Crystal record: KS8 (I4/mmm)

This crystal was derived from NaO8 (Cm; itself a constructed crystal) by replacing Na by K, then replacing O by S.

Method
r2SCAN: meta-GGA DFT (our DFT code), gave the structure
HSE06: hybrid DFT (our DFT code), relaxed for itself
PBEsol: plane-wave DFT (our DFT code), relaxed for itself
MACE-MPA-0: machine-learned potential, relaxed for itself

Computing times, on virtual CPUs of a shared AMD EPYC server
Method | k-points | One run
r2SCAN (our DFT code) | 7×7×7 | 61 s on 1 CPU
PBEsol (our DFT code) | 7×7×7 | 35 s on 1 CPU
r2SCAN+D4 (our DFT code) | 7×7×7 | 61 s on 2 CPUs
HISS (our DFT code) | 7×7×7 | 69 s on 8 CPUs
HSE06 (our DFT code) | 7×7×7 | 72 s on 8 CPUs
MACE-MPA-0 | n/a | under 1 s on 1 CPU
One run is the wall time to compute the 9-atom cell from scratch, at fixed geometry with those k-points, plus any analysis of its bands, orbitals and charges, which differs between methods.

An atom moved by 2.1 Å as the cell relaxed, so its bonds may not be those that it was built with. The cell's proportions changed by 47% as it relaxed. The formation energy's elemental references include the S8 molecule. HSE06 tends to make a metal's bands too wide and its moments too large, so a GGA is often nearer to measurement. The density of states is a broadened average over interpolated bands, and can be 20% or more from the value at the Fermi level itself.

Structure
Tetragonal, I4/mmm (No. 139), with a = 7.205 Å, c = 10.421 Å
S 16m (0.195, 0.195, 0.0917)
K 2b (0, 0, 1/2)

Stability
At 0 K, r2SCAN finds it unstable, with imaginary vibration at the zone centre (down to 243i cm⁻¹).

Properties
Property | r2SCAN | HSE06 | PBEsol | MACE-MPA-0
Formation energy (eV/atom) | −0.161 | −0.018 | −0.145 | −0.156
Volume per atom (Å³) | 30.06 | 31.92 | 28.36 | 32.55
Density of states at E_F (states/eV per atom) | 0.54 | 0.50 | 0.52 | n/a
Highest phonon at Γ (cm⁻¹) | 702 | 725 | 681 | 651

It has no band gap in r2SCAN, and the states at the Fermi level are mainly S p. It has none in HISS or HSE06 either. Local-orbital LDA in the program CP2K disagrees on the volume per atom, giving 26.04 Å³. AM05 in the program VASP has no result, as it relaxes the crystal to another structure.